Cubic La3GaC from first principles

This crystal was modelled from Gd3GaO (Pm-3m; itself a constructed crystal) by replacing O by C, then replacing Gd by La.

Structure relaxed by PBEsol in our DFT code. Relaxed separately: the hybrid HSE06 (our DFT code), the machine-learned potential PET-OMat-S and r2SCAN (VASP).

Computing times, on virtual CPUs of a shared Intel Xeon server
Method | k-points | One run
PBEsol (our DFT code) | 8×8×8 | 35 s on 1 CPU
r2SCAN (VASP) | 8×8×8 | not given
HSE06 (our DFT code) | 8×8×8 | 56 s on 8 CPUs
HSE03 (our DFT code) | 8×8×8 | 65 s on 6 CPUs
PET-OMat-S | n/a | under 1 s on 1 CPU
One run is the wall time to compute the 5-atom cell from scratch, at fixed geometry with those k-points, plus any analysis of its bands, orbitals and charges, which differs between methods.

A machine-learned potential finds that this structure, once disturbed, distorts and gains at least 23 meV per atom. PBEsol: This metal's phonons change too much with the k-mesh or smearing to give. The formation energy's elemental references include diamond-cubic C. HSE06 tends to make a metal's bands too wide and its moments too large, so a GGA is often nearer to measurement. The density of states is a broadened average over interpolated bands, and can be 20% or more from the value at the Fermi level itself.

data_La3GaC
_symmetry_space_group_name_H-M 'Pm-3m'
_symmetry_Int_Tables_number 221
_cell_length_a 5.103
_cell_length_b 5.103
_cell_length_c 5.103
_cell_angle_alpha 90
_cell_angle_beta 90
_cell_angle_gamma 90
loop_
_atom_site_label
_atom_site_fract_x
_atom_site_fract_y
_atom_site_fract_z
C1 0.5 0.5 0.5
Ga1 0 0 0
La1 0 0.5 0.5

Property | PBEsol | HSE06 | PET-OMat-S | r2SCAN
Formation energy (eV/atom) | −0.232 | −0.335 | −0.288 | −0.396
Volume per atom (Å³) | 26.58 | 28.09 | 27.73 | 27.89
Bulk modulus (GPa) | 60 | 59 | 55 | 59
Density of states at E_F (states/eV per atom) | 0.79 | 0.45 | n/a | 0.62
Shear modulus (GPa) | 34 | 42 | 33 | 38
Debye temperature from elasticity (K) | 260 | 290 | 258 | 276

It has no band gap in PBEsol. It has none in HSE06 or HSE03 either.

At 0 K, PBEsol finds it unstable, with imaginary vibration at the zone centre (down to 140i cm⁻¹).